Relaxed structures from a DFT study of these cases:
- MoO2Cl2 adsorbed on a full inhibitor layer of acetic acid (bound by AcOH → C2H3O2* + ½ H2; 6.8 per nm²) on bare Co(0001)
- the reaction MoO2Cl2 → MoO2Cl* + Cl* at a full inhibitor layer of acetic acid (bound by AcOH → C2H3O2* + ½ H2; 6.8 per nm²) on bare Co(0001)
- the reaction [C2H3O2]* + MoO2Cl2 → Cl* + [C2H3O2]MoO2Cl* at a full inhibitor layer of acetic acid (bound by AcOH → C2H3O2* + ½ H2; 6.8 per nm²) on bare Co(0001)
- MoO2Cl2 adsorbed on a full inhibitor layer of acetic acid (bound by AcOH → C2H3O2* + ½ H2; 6.8 per nm²), less one molecule per cell, on bare Co(0001)
- the reaction MoO2Cl2 → MoO2Cl* + Cl* at a full inhibitor layer of acetic acid (bound by AcOH → C2H3O2* + ½ H2; 6.8 per nm²), less one molecule per cell, on bare Co(0001)
- the reaction [C2H3O2]* + MoO2Cl2 → Cl* + [C2H3O2]MoO2Cl* at a full inhibitor layer of acetic acid (bound by AcOH → C2H3O2* + ½ H2; 6.8 per nm²), less one molecule per cell, on bare Co(0001)

They can include metastable forms and reference structures, such as a clean host or a free molecule. Learned potentials proposed many of the starting structures, and made any amorphous part.

A slab (C20Cl2Co112H30MoO22, net moment 202.5 μB), relaxed in r2SCAN+rVV10 with the first 56 atoms held:
187
Lattice="13.0347 0 0 -6.5174 11.2884 0 0 0 27.5" pbc="T T F"
Co 3.724 0.537 6
Co 10.242 0.537 6
Co -0.466 1.344 6
Co 6.052 1.344 6
Co 1.862 2.15 6
Co 8.38 2.15 6
Co 4.19 2.957 6
Co 10.707 2.957 6
Co 0 3.763 6
Co 6.517 3.763 6
Co 2.328 4.569 6
Co 8.845 4.569 6
Co -1.862 5.375 6
Co 4.655 5.375 6
Co 0.465 6.182 6
Co 6.983 6.182 6
Co -3.724 6.988 6
Co 2.793 6.988 6
Co -1.397 7.794 6
Co 5.121 7.794 6
Co 0.931 8.601 6
Co 7.448 8.601 6
Co -3.259 9.407 6
Co 3.259 9.407 6
Co -0.931 10.213 6
Co 5.586 10.213 6
Co -5.121 11.02 6
Co 1.397 11.02 6
Co 5.121 0.269 8.001
Co 11.638 0.269 8.001
Co 0.931 1.075 8.001
Co 7.448 1.075 8.001
Co 3.259 1.881 8.001
Co 9.776 1.881 8.001
Co -0.931 2.688 8.001
Co 5.586 2.688 8.001
Co 1.397 3.494 8.001
Co 7.914 3.494 8.001
Co 3.724 4.3 8.001
Co 10.242 4.3 8.001
Co -0.465 5.107 8.001
Co 6.052 5.107 8.001
Co 1.862 5.913 8.001
Co 8.38 5.913 8.001
Co -2.328 6.719 8.001
Co 4.19 6.719 8.001
Co 0 7.526 8.001
Co 6.517 7.526 8.001
Co -4.19 8.332 8.001
Co 2.328 8.332 8.001
Co -1.862 9.138 8.001
Co 4.655 9.138 8.001
Co 0.466 9.945 8.001
Co 6.983 9.945 8.001
Co -3.724 10.751 8.001
Co 2.793 10.751 8.001
Co 10.276 0.544 10.037
Co 3.716 0.561 10.033
Co 6.508 3.78 10.008
Co 8.886 4.592 9.993
Co 6.97 6.177 10.032
Co -3.675 7.019 10.043
Co 5.11 7.795 10.044
Co 0.936 8.619 10.041
Co 3.282 9.423 10.032
Co -0.922 10.209 10.005
Co 5.586 10.228 10.047
Co -5.121 11.049 10.038
Co 6.099 1.335 10.07
Co -0.462 1.374 10.093
Co 8.378 2.137 10.054
Co 1.871 2.163 10.087
Co 4.196 2.962 10.084
Co 10.726 2.971 10.084
Co 0 3.783 10.103
Co 2.344 4.577 10.081
Co -1.84 5.393 10.085
Co 4.66 5.378 10.106
Co 0.477 6.2 10.107
Co 2.812 6.972 10.059
Co -1.374 7.8 10.093
Co 7.464 8.6 10.06
Co -3.235 9.412 10.067
Co 1.439 11.054 10.11
Co 7.938 3.54 11.831
Co 5.06 0.285 11.897
Co 9.759 1.831 11.945
Co 8.424 5.986 11.877
Co 2.377 8.33 11.896
Co 0.434 10.043 11.938
Co 6.986 9.977 11.93
Co 11.643 0.278 12.037
Co 0.901 1.084 12.031
Co 5.659 2.673 11.954
Co 1.401 3.519 12.009
Co 3.768 4.289 12.049
Co 10.157 4.313 12.019
Co 6.127 5.05 12.026
Co 1.866 5.904 12.049
Co 6.531 7.492 11.958
Co 0.085 7.612 12.049
Co 4.741 9.103 12.001
Co -1.818 9.172 12.007
Co -3.746 10.737 11.95
Co 2.841 10.665 12.009
Co 3.316 1.887 12.091
Co -0.978 2.716 12.085
Co -0.502 5.129 12.059
Co 4.226 6.699 12.061
Co -2.295 6.776 12.063
Co -4.223 8.389 12.087
Co 7.46 1.116 12.414
O 1.577 2.145 13.643
O 7.694 6.945 13.565
O 4.177 0.961 13.74
O 8.998 1.873 13.812
O 0.523 10.928 13.827
O 9.42 4.069 13.942
O 5.138 9.153 13.899
Cl -4.738 9.895 13.852
O 11.741 0.098 13.985
O 5.986 2.242 13.963
O 3.966 4.336 14.008
O -0.649 5.051 14.012
O 1.806 6.039 14.016
O 4.407 6.53 14.003
O -2.495 7.053 14
O 0.482 7.825 14
O -1.835 9.189 13.967
O 2.637 10.28 13.999
O -1.079 2.866 14.078
O 6.693 5.03 14.058
C 7.314 6.044 14.417
C 5.089 1.508 14.455
C 9.048 2.984 14.454
C 5.151 10.253 14.531
C 1.537 10.542 14.52
C -0.983 4.001 14.624
C 4.242 5.425 14.59
C 1.178 6.958 14.598
C -2.151 8.13 14.572
C 1.547 2.126 14.912
H 1.679 4.252 15.038
O 1.358 1.031 15.545
C 1.779 3.375 15.671
C 7.693 6.317 15.831
C 5.033 1.219 15.916
H 7.54 2.732 15.875
C 8.613 2.933 15.882
H 8.784 6.284 15.88
C 5.115 10.169 16.021
C 1.357 10.459 15.998
H 4.802 0.162 16.052
H 2.795 3.343 16.064
C -1.319 4.15 16.081
H -2.285 4.654 16.128
C 4.417 5.402 16.083
C 1.313 7.053 16.09
H 7.391 7.333 16.094
C -2.182 8.154 16.068
H 0.389 10.018 16.225
H 2.287 7.495 16.318
H 4.426 9.382 16.323
H 7.877 0.186 16.396
H 5.958 1.483 16.42
H 4.22 1.782 16.379
H 9.126 2.116 16.39
H 8.8 3.868 16.399
H 5.004 4.529 16.369
H 4.902 6.315 16.421
H -3.195 8.408 16.389
H 6.108 9.877 16.373
H 1.111 3.414 16.533
H 7.257 5.595 16.515
H 1.295 6.059 16.534
H -1.919 7.179 16.475
H 0.531 7.669 16.523
H -1.521 8.926 16.458
H 2.164 9.901 16.462
H 4.849 11.124 16.47
H -1.373 3.191 16.593
H -0.602 4.805 16.574
H 3.446 5.326 16.572
Mo 1.308 0.933 17.588
Cl -4.763 9.943 17.762
O -0.25 1.391 18.116
O 2.611 1.831 18.225

A slab (C18Cl2Co112H27MoO20, net moment 202.3 μB), relaxed in r2SCAN+rVV10 with the first 56 atoms held:
180
Lattice="13.0347 0 0 -6.5174 11.2884 0 0 0 27.5" pbc="T T F"
Co 3.724 0.537 6
Co 10.242 0.537 6
Co -0.466 1.344 6
Co 6.052 1.344 6
Co 1.862 2.15 6
Co 8.38 2.15 6
Co 4.19 2.957 6
Co 10.707 2.957 6
Co 0 3.763 6
Co 6.517 3.763 6
Co 2.328 4.569 6
Co 8.845 4.569 6
Co -1.862 5.375 6
Co 4.655 5.375 6
Co 0.465 6.182 6
Co 6.983 6.182 6
Co -3.724 6.988 6
Co 2.793 6.988 6
Co -1.397 7.794 6
Co 5.121 7.794 6
Co 0.931 8.601 6
Co 7.448 8.601 6
Co -3.259 9.407 6
Co 3.259 9.407 6
Co -0.931 10.213 6
Co 5.586 10.213 6
Co -5.121 11.02 6
Co 1.397 11.02 6
Co 5.121 0.269 8.001
Co 11.638 0.269 8.001
Co 0.931 1.075 8.001
Co 7.448 1.075 8.001
Co 3.259 1.881 8.001
Co 9.776 1.881 8.001
Co -0.931 2.688 8.001
Co 5.586 2.688 8.001
Co 1.397 3.494 8.001
Co 7.914 3.494 8.001
Co 3.724 4.3 8.001
Co 10.242 4.3 8.001
Co -0.465 5.107 8.001
Co 6.052 5.107 8.001
Co 1.862 5.913 8.001
Co 8.38 5.913 8.001
Co -2.328 6.719 8.001
Co 4.19 6.719 8.001
Co 0 7.526 8.001
Co 6.517 7.526 8.001
Co -4.19 8.332 8.001
Co 2.328 8.332 8.001
Co -1.862 9.138 8.001
Co 4.655 9.138 8.001
Co 0.466 9.945 8.001
Co 6.983 9.945 8.001
Co -3.724 10.751 8.001
Co 2.793 10.751 8.001
Co 10.251 0.537 10.015
Co 8.371 2.165 10.034
Co -1.853 5.39 10.049
Co 0.498 6.164 10.049
Co 7.007 6.183 10.034
Co 2.785 6.997 10.046
Co -1.399 7.802 10.037
Co 5.135 7.822 10.003
Co 0.937 8.621 10.028
Co -3.236 9.383 10.03
Co -5.133 11.034 10.028
Co 1.405 11.048 10.049
Co 3.732 0.533 10.077
Co -0.441 1.362 10.092
Co 6.03 1.365 10.123
Co 1.888 2.15 10.064
Co 4.195 2.964 10.078
Co 10.738 2.964 10.065
Co 0.012 3.753 10.056
Co 6.53 3.783 10.067
Co 2.34 4.579 10.079
Co 8.865 4.58 10.063
Co 4.673 5.368 10.058
Co -3.711 7.003 10.117
Co 7.503 8.648 10.114
Co 3.266 9.416 10.07
Co -0.941 10.243 10.082
Co 5.603 10.219 10.086
Co 9.724 1.916 11.922
Co 4.185 6.761 11.879
Co -0.009 7.498 11.872
Co 6.522 7.532 11.879
Co -3.76 10.643 11.891
Co 11.594 0.305 11.969
Co 0.988 1.038 11.993
Co 7.414 1.024 12.006
Co 3.292 1.869 12.038
Co 5.636 2.797 12.013
Co 1.461 3.461 12.011
Co 7.961 3.497 12.021
Co 3.726 4.32 12.015
Co 10.299 4.317 11.978
Co -0.419 5.098 11.976
Co 6.048 5.193 12.028
Co 8.402 5.876 12.018
Co -2.248 6.708 12.031
Co 2.282 8.394 12.022
Co -1.825 9.146 12.003
Co 4.624 9.101 12.007
Co 0.499 9.924 11.951
Co 2.833 10.807 11.977
Co -0.966 2.627 12.126
Co 1.882 5.984 12.084
Co 6.896 9.925 12.14
Co 5.153 0.297 12.211
Co -4.224 8.265 12.215
O 0.115 3.779 13.378
O 8.808 2.595 13.724
O 1.293 9.264 13.741
O 3.865 1.061 13.839
O 11.667 1.265 13.781
O -3.849 10.483 13.824
O 6.589 0.672 13.863
O 10.484 4.046 13.948
O -1.679 6.828 13.94
O 0.836 1.093 13.978
O 5.955 2.806 13.976
O 3.807 4.473 13.993
O 5.719 5.583 14.019
O 8.393 5.697 13.977
O 4.601 8.669 13.963
O -1.576 9.06 13.968
O 2.794 10.892 13.994
O -4.406 7.903 14.137
O 6.548 9.747 14.087
C 3.246 0.104 14.439
C 9.662 3.255 14.438
Cl 1.961 6.593 14.377
C -0.298 1.137 14.49
C 6.315 1.743 14.52
Mo 1.6 4.234 14.489
C -1.532 7.938 14.538
C 2.015 10.046 14.468
C 4.763 5.054 14.62
C 8.518 6.755 14.644
C 5.594 9.119 14.609
O 2.272 3.011 15.431
C 3.269 0.051 15.93
C 9.629 3.036 15.913
C 1.902 9.864 15.947
C -0.448 1.085 15.972
C 6.395 1.718 16.013
C -1.242 7.909 16.009
H 9.465 1.981 16.125
C 4.68 5.088 16.114
C 8.539 6.628 16.141
H -0.168 7.757 16.129
C 5.628 8.866 16.09
H 11.625 0.647 16.237
Cl -0.012 4.739 16.165
H 2.27 8.867 16.202
H 0.852 9.904 16.237
H -2.246 11.043 16.245
H 3.04 1.033 16.342
H 8.787 3.602 16.319
H 5.53 7.794 16.264
H -3.959 10.589 16.271
H 0.376 0.528 16.41
H 6.976 0.875 16.375
H 5.377 1.652 16.4
H -0.411 2.111 16.351
H 6.816 2.656 16.368
H 10.551 3.398 16.363
H 3.986 5.879 16.414
H 9.344 5.948 16.423
H 4.28 4.144 16.479
H 5.657 5.289 16.545
H 7.6 6.187 16.477
H -1.73 7.064 16.486
H -1.531 8.849 16.474
H 6.556 9.23 16.523
H 2.478 10.62 16.478
H -4.35 7.595 16.617
H 4.777 9.354 16.568

A slab (C18Cl2Co112H27MoO20, net moment 202.2 μB), relaxed in r2SCAN+rVV10 with the first 56 atoms held:
180
Lattice="13.0347 0 0 -6.5174 11.2884 0 0 0 27.5" pbc="T T F"
Co 3.724 0.537 6
Co 10.242 0.537 6
Co -0.466 1.344 6
Co 6.052 1.344 6
Co 1.862 2.15 6
Co 8.38 2.15 6
Co 4.19 2.957 6
Co 10.707 2.957 6
Co 0 3.763 6
Co 6.517 3.763 6
Co 2.328 4.569 6
Co 8.845 4.569 6
Co -1.862 5.375 6
Co 4.655 5.375 6
Co 0.465 6.182 6
Co 6.983 6.182 6
Co -3.724 6.988 6
Co 2.793 6.988 6
Co -1.397 7.794 6
Co 5.121 7.794 6
Co 0.931 8.601 6
Co 7.448 8.601 6
Co -3.259 9.407 6
Co 3.259 9.407 6
Co -0.931 10.213 6
Co 5.586 10.213 6
Co -5.121 11.02 6
Co 1.397 11.02 6
Co 5.121 0.269 8.001
Co 11.638 0.269 8.001
Co 0.931 1.075 8.001
Co 7.448 1.075 8.001
Co 3.259 1.881 8.001
Co 9.776 1.881 8.001
Co -0.931 2.688 8.001
Co 5.586 2.688 8.001
Co 1.397 3.494 8.001
Co 7.914 3.494 8.001
Co 3.724 4.3 8.001
Co 10.242 4.3 8.001
Co -0.465 5.107 8.001
Co 6.052 5.107 8.001
Co 1.862 5.913 8.001
Co 8.38 5.913 8.001
Co -2.328 6.719 8.001
Co 4.19 6.719 8.001
Co 0 7.526 8.001
Co 6.517 7.526 8.001
Co -4.19 8.332 8.001
Co 2.328 8.332 8.001
Co -1.862 9.138 8.001
Co 4.655 9.138 8.001
Co 0.466 9.945 8.001
Co 6.983 9.945 8.001
Co -3.724 10.751 8.001
Co 2.793 10.751 8.001
Co 10.249 0.536 10.019
Co 8.382 2.166 10.029
Co 0.016 3.757 10.044
Co -1.849 5.385 10.042
Co 7.003 6.183 10.039
Co 5.131 7.818 10.006
Co 0.929 8.612 10.04
Co -3.239 9.395 10.038
Co -5.125 11.034 10.05
Co 3.725 0.553 10.075
Co -0.439 1.36 10.083
Co 6.047 1.381 10.093
Co 1.887 2.15 10.08
Co 4.193 2.96 10.088
Co 10.735 2.967 10.069
Co 6.526 3.786 10.069
Co 2.334 4.578 10.079
Co 8.864 4.585 10.055
Co 4.671 5.367 10.059
Co 0.497 6.184 10.084
Co -3.716 7.002 10.093
Co 2.79 6.988 10.051
Co -1.382 7.814 10.068
Co 7.496 8.651 10.105
Co 3.271 9.415 10.06
Co -0.933 10.241 10.053
Co 5.612 10.215 10.094
Co 1.406 11.043 10.051
Co 9.727 1.924 11.942
Co 4.194 6.76 11.889
Co 6.529 7.534 11.88
Co 0.508 9.913 11.95
Co -3.745 10.695 11.928
Co 11.591 0.296 11.959
Co 0.966 1.041 12.015
Co 7.425 1.031 12.007
Co 5.626 2.781 12.022
Co 1.451 3.466 12.023
Co 7.941 3.512 11.984
Co 3.717 4.315 12.01
Co 10.277 4.327 11.979
Co -0.429 5.074 11.96
Co 6.035 5.18 12.035
Co 8.386 5.893 12.018
Co -2.277 6.698 12.002
Co -0.034 7.459 12.021
Co 2.283 8.38 11.99
Co 4.628 9.11 12.01
Co -1.843 9.193 11.985
Co 2.822 10.798 11.978
Co 5.172 0.277 12.059
Co 3.291 1.859 12.079
Co -0.977 2.621 12.094
Co 1.889 5.976 12.102
Co -4.176 8.277 12.126
Co 6.923 9.909 12.177
O 0.084 3.768 13.371
O 8.758 2.59 13.704
O -1.174 7.044 13.743
O 1.264 9.23 13.745
O 6.419 0.572 13.758
O 11.572 1.272 13.753
O -3.817 10.628 13.846
O 0.734 1.111 14.015
O 3.598 1.368 13.984
O 5.932 2.73 14.014
O 10.386 4.095 13.963
O 3.766 4.383 13.995
O 5.672 5.514 14.011
O 8.345 5.813 13.981
O 4.573 8.737 13.975
O -1.602 9.216 13.975
O 2.724 10.897 13.994
O -4.176 7.977 14.077
O 6.594 9.671 14.117
C 9.551 3.308 14.437
Cl 2.036 6.582 14.442
C 3.119 0.316 14.508
C -0.411 1.178 14.495
C 6.203 1.616 14.49
Mo 1.511 4.275 14.544
C -1.343 8.106 14.468
C 1.977 10.024 14.469
C 4.73 4.957 14.615
C 8.576 6.875 14.617
C 5.582 9.128 14.631
O 2.133 3.113 15.583
C 9.416 3.159 15.916
C -1.188 7.957 15.943
C 3.076 0.173 15.999
C -0.624 1.203 15.97
C 6.325 1.427 15.966
C 1.885 9.838 15.95
Cl -0.193 4.822 16.106
C 4.698 4.968 16.111
C 8.501 6.809 16.117
C 5.565 8.909 16.118
H 11.51 0.643 16.22
H 7.374 1.241 16.201
H 9.463 2.101 16.175
H 8.433 3.536 16.209
H -0.16 7.662 16.157
H 2.235 8.834 16.198
H 5.76 0.547 16.266
H -0.769 2.246 16.269
H -1.812 7.141 16.299
H 5.441 7.843 16.315
H 0.843 9.906 16.262
H -2.678 10.737 16.292
H -4.404 11.031 16.268
H 10.202 3.711 16.424
H 4.115 5.83 16.447
H 7.493 6.5 16.401
H -1.438 8.887 16.448
H 0.245 0.816 16.495
H 3.231 1.124 16.501
H 5.976 2.305 16.503
H 4.205 4.071 16.481
H 5.71 5.052 16.502
H 9.19 6.046 16.483
H 2.484 10.582 16.472
H -4.301 7.773 16.563
H 6.485 9.266 16.575
H 4.707 9.42 16.556

A slab (C18Cl2Co112H27MoO20, net moment 201.6 μB), relaxed in r2SCAN+rVV10 with the first 56 atoms held:
180
Lattice="13.0347 0 0 -6.5174 11.2884 0 0 0 27.5" pbc="T T F"
Co 3.724 0.537 6
Co 10.242 0.537 6
Co -0.466 1.344 6
Co 6.052 1.344 6
Co 1.862 2.15 6
Co 8.38 2.15 6
Co 4.19 2.957 6
Co 10.707 2.957 6
Co 0 3.763 6
Co 6.517 3.763 6
Co 2.328 4.569 6
Co 8.845 4.569 6
Co -1.862 5.375 6
Co 4.655 5.375 6
Co 0.465 6.182 6
Co 6.983 6.182 6
Co -3.724 6.988 6
Co 2.793 6.988 6
Co -1.397 7.794 6
Co 5.121 7.794 6
Co 0.931 8.601 6
Co 7.448 8.601 6
Co -3.259 9.407 6
Co 3.259 9.407 6
Co -0.931 10.213 6
Co 5.586 10.213 6
Co -5.121 11.02 6
Co 1.397 11.02 6
Co 5.121 0.269 8.001
Co 11.638 0.269 8.001
Co 0.931 1.075 8.001
Co 7.448 1.075 8.001
Co 3.259 1.881 8.001
Co 9.776 1.881 8.001
Co -0.931 2.688 8.001
Co 5.586 2.688 8.001
Co 1.397 3.494 8.001
Co 7.914 3.494 8.001
Co 3.724 4.3 8.001
Co 10.242 4.3 8.001
Co -0.465 5.107 8.001
Co 6.052 5.107 8.001
Co 1.862 5.913 8.001
Co 8.38 5.913 8.001
Co -2.328 6.719 8.001
Co 4.19 6.719 8.001
Co 0 7.526 8.001
Co 6.517 7.526 8.001
Co -4.19 8.332 8.001
Co 2.328 8.332 8.001
Co -1.862 9.138 8.001
Co 4.655 9.138 8.001
Co 0.466 9.945 8.001
Co 6.983 9.945 8.001
Co -3.724 10.751 8.001
Co 2.793 10.751 8.001
Co 10.222 0.548 10.03
Co 6.03 1.375 10.05
Co 8.398 2.17 10.035
Co 0.005 3.769 10.031
Co 2.351 4.567 10.039
Co 2.799 7.001 10.035
Co 5.123 7.819 10.026
Co 1.392 11.017 10.018
Co 3.729 0.541 10.086
Co -0.429 1.366 10.057
Co 1.882 2.133 10.061
Co 4.19 2.962 10.104
Co 10.722 2.959 10.114
Co 6.523 3.782 10.085
Co 8.87 4.587 10.058
Co -1.845 5.371 10.055
Co 4.671 5.369 10.094
Co 0.477 6.176 10.054
Co 6.995 6.168 10.055
Co -3.721 6.993 10.083
Co -1.387 7.817 10.058
Co 0.934 8.596 10.052
Co 7.484 8.626 10.075
Co -3.251 9.4 10.071
Co 3.268 9.419 10.084
Co -0.94 10.231 10.05
Co 5.606 10.213 10.064
Co -5.114 11.014 10.079
Co 11.585 0.309 11.887
Co 7.449 1.071 11.863
Co 1.442 3.467 11.948
Co 1.895 5.926 11.942
Co 4.218 6.779 11.941
Co 6.514 7.532 11.888
Co 5.197 0.28 12.032
Co 0.916 1.017 12.027
Co 3.246 1.858 12.046
Co 5.623 2.719 12.039
Co 7.941 3.506 11.973
Co 3.712 4.287 12.045
Co 10.293 4.35 12.005
Co -0.376 5.072 12.04
Co 8.373 5.896 12.028
Co -2.278 6.687 11.979
Co -0.032 7.447 11.995
Co -1.837 9.178 12.003
Co 4.648 9.2 12.033
Co 0.485 9.931 11.952
Co -3.703 10.742 12
Co 2.767 10.821 11.983
Co 9.758 1.956 12.13
Co -0.911 2.669 12.072
Co 6.016 5.154 12.088
Co -4.161 8.288 12.072
Co 2.279 8.412 12.051
Co 6.97 9.902 12.088
O 0.304 3.783 13.485
O 11.404 1.418 13.627
O -1.112 6.925 13.697
O 8.732 2.741 13.792
Cl 2.844 6.987 13.758
O 1.08 9.344 13.799
O -3.645 10.821 13.924
O 5.78 0.372 13.952
O 5.881 2.6 14.011
O 10.408 4.201 14.017
O 8.307 5.889 13.992
O -4.116 8.029 14.027
O -1.644 9.067 13.98
O 4.619 9.231 14.014
O 2.526 11.03 13.999
O 0.506 1.031 14.054
O 3.1 1.737 14.072
O 3.723 4.299 14.15
O 5.677 5.339 14.114
O 6.808 9.632 14.054
C -1.364 7.958 14.449
C -0.657 1.198 14.454
C 9.51 3.488 14.502
C 1.832 10.113 14.491
C 3.005 0.562 14.602
C 5.967 1.471 14.553
C 8.571 6.964 14.596
C 5.721 9.348 14.617
Mo 1.816 3.625 14.668
C 4.738 4.851 14.751
C 12.024 1.188 15.902
Cl 1.139 5.523 15.874
C -1.28 7.76 15.924
H 11.059 0.697 16.027
H 7.461 1.27 16.009
C 6.378 1.404 15.996
O 1.611 2.677 16.044
C 9.288 3.467 15.981
C 1.878 9.841 15.963
C 3.103 0.371 16.083
C 8.461 6.957 16.096
H 2.266 8.829 16.102
C 5.715 9.083 16.099
H -1.103 2.227 16.23
H 8.294 3.873 16.177
C 4.691 4.91 16.243
H -1.556 6.742 16.189
H -0.236 7.886 16.218
H 5.614 8.005 16.246
H 9.306 2.44 16.344
H -2.807 10.77 16.252
H 7.486 6.56 16.378
H -1.896 8.496 16.436
H 0.87 9.869 16.376
H 2.1 0.183 16.47
H 5.921 0.551 16.493
H -0.233 0.714 16.493
H 6.141 2.33 16.517
H 10.045 4.059 16.492
H 4.011 5.716 16.534
H 9.216 6.292 16.514
H -4.442 7.958 16.497
H 2.514 10.559 16.477
H 3.509 1.237 16.596
H 5.684 5.099 16.645
H 6.638 9.421 16.564
H 4.851 9.554 16.564
H 4.281 3.986 16.652

A slab (C18Cl2Co112H27MoO20, net moment 201.6 μB), relaxed in r2SCAN+rVV10 with the first 56 atoms held:
180
Lattice="13.0347 0 0 -6.5174 11.2884 0 0 0 27.5" pbc="T T F"
Co 3.724 0.537 6
Co 10.242 0.537 6
Co -0.466 1.344 6
Co 6.052 1.344 6
Co 1.862 2.15 6
Co 8.38 2.15 6
Co 4.19 2.957 6
Co 10.707 2.957 6
Co 0 3.763 6
Co 6.517 3.763 6
Co 2.328 4.569 6
Co 8.845 4.569 6
Co -1.862 5.375 6
Co 4.655 5.375 6
Co 0.465 6.182 6
Co 6.983 6.182 6
Co -3.724 6.988 6
Co 2.793 6.988 6
Co -1.397 7.794 6
Co 5.121 7.794 6
Co 0.931 8.601 6
Co 7.448 8.601 6
Co -3.259 9.407 6
Co 3.259 9.407 6
Co -0.931 10.213 6
Co 5.586 10.213 6
Co -5.121 11.02 6
Co 1.397 11.02 6
Co 5.121 0.269 8.001
Co 11.638 0.269 8.001
Co 0.931 1.075 8.001
Co 7.448 1.075 8.001
Co 3.259 1.881 8.001
Co 9.776 1.881 8.001
Co -0.931 2.688 8.001
Co 5.586 2.688 8.001
Co 1.397 3.494 8.001
Co 7.914 3.494 8.001
Co 3.724 4.3 8.001
Co 10.242 4.3 8.001
Co -0.465 5.107 8.001
Co 6.052 5.107 8.001
Co 1.862 5.913 8.001
Co 8.38 5.913 8.001
Co -2.328 6.719 8.001
Co 4.19 6.719 8.001
Co 0 7.526 8.001
Co 6.517 7.526 8.001
Co -4.19 8.332 8.001
Co 2.328 8.332 8.001
Co -1.862 9.138 8.001
Co 4.655 9.138 8.001
Co 0.466 9.945 8.001
Co 6.983 9.945 8.001
Co -3.724 10.751 8.001
Co 2.793 10.751 8.001
Co 6.036 1.37 10.049
Co 8.395 2.17 10.028
Co -0.003 3.778 10.013
Co 2.356 4.564 10.025
Co 0.467 6.186 10.041
Co 2.807 6.998 10.003
Co 5.585 10.223 10.03
Co 1.394 11.001 10.05
Co 3.736 0.538 10.104
Co 10.212 0.554 10.054
Co -0.432 1.366 10.058
Co 1.88 2.132 10.054
Co 4.195 2.959 10.1
Co 10.714 2.969 10.106
Co 6.525 3.782 10.08
Co 8.865 4.593 10.056
Co -1.85 5.381 10.062
Co 4.68 5.37 10.076
Co 6.993 6.188 10.088
Co -3.716 7.003 10.088
Co -1.39 7.825 10.063
Co 5.155 7.817 10.08
Co 0.924 8.618 10.052
Co 7.476 8.594 10.08
Co -3.252 9.412 10.075
Co 3.283 9.438 10.07
Co -0.922 10.236 10.072
Co -5.107 11.022 10.065
Co 11.579 0.322 11.907
Co 7.458 1.069 11.863
Co 1.434 3.475 11.918
Co 1.884 5.929 11.895
Co 4.18 6.739 11.919
Co 2.318 8.307 11.919
Co 6.974 9.934 11.948
Co 5.191 0.287 12.039
Co 0.915 1.043 12.03
Co 3.24 1.882 12.046
Co -0.915 2.677 12.044
Co 5.621 2.708 12.035
Co 7.946 3.509 11.967
Co 3.71 4.313 12.034
Co 10.291 4.348 12.01
Co -0.389 5.089 12.036
Co 8.409 5.908 12.028
Co -2.268 6.703 11.995
Co 0.007 7.468 11.992
Co 6.534 7.53 12.045
Co -1.838 9.202 12.001
Co -3.73 10.762 12.032
Co 2.767 10.794 12.031
Co 9.762 1.938 12.134
Co 6.038 5.129 12.066
Co -4.159 8.329 12.068
Co 4.621 9.134 12.093
Co 0.529 9.901 12.079
O 0.258 3.798 13.431
O 11.384 1.464 13.606
O -1.159 6.971 13.692
O 5.85 9.93 13.66
O 8.697 2.719 13.773
Cl 3.493 7.822 13.846
O 5.542 0.389 13.987
O 5.869 2.591 14.002
O 10.394 4.148 14.033
O 8.452 5.932 13.982
O -4.082 8.103 14.035
O -1.687 9.114 13.963
O 0.897 9.665 14.03
O -3.758 10.895 13.977
O 2.754 10.902 14.032
O 0.472 1.08 14.089
O 3.029 1.814 14.08
O 3.756 4.418 14.08
O 5.804 5.237 14.066
O 6.376 7.814 14.082
C -1.381 8.016 14.437
C -0.69 1.299 14.459
C 9.461 3.469 14.498
Mo 1.845 3.775 14.542
C 6.091 8.952 14.474
C 2.892 0.652 14.633
C 5.826 1.469 14.568
C 8.662 7.012 14.593
C 1.859 10.226 14.615
C 4.809 4.884 14.695
Cl 1.351 5.93 15.252
C 11.977 1.448 15.895
C -1.222 7.857 15.912
C 5.993 9.273 15.929
C 6.195 1.401 16.024
O 1.616 3.018 16.035
C 9.161 3.488 15.963
C 2.918 0.523 16.124
H 11.022 0.953 16.071
H 7.283 1.331 16.075
H -1.181 2.516 16.089
H 8.162 3.913 16.085
C 8.562 6.978 16.094
H 5.081 9.841 16.109
C 1.974 10.028 16.103
C 4.732 5.009 16.18
H -1.385 6.826 16.215
H -0.19 8.114 16.155
H 6.843 9.906 16.197
H 2.383 9.028 16.276
H 9.142 2.471 16.355
H 4.167 5.917 16.411
H 7.603 6.535 16.363
H -1.889 8.545 16.429
H -3.139 10.855 16.371
H 1.89 0.53 16.488
H 5.768 0.519 16.493
H 5.896 2.308 16.547
H 9.892 4.085 16.502
H 9.349 6.343 16.501
H -4.387 7.977 16.513
H 6.007 8.367 16.53
H 2.641 10.765 16.549
H -0.28 1.07 16.551
H 3.436 1.349 16.601
H 4.188 4.172 16.619
H 5.732 5.085 16.601
H 0.994 10.073 16.573
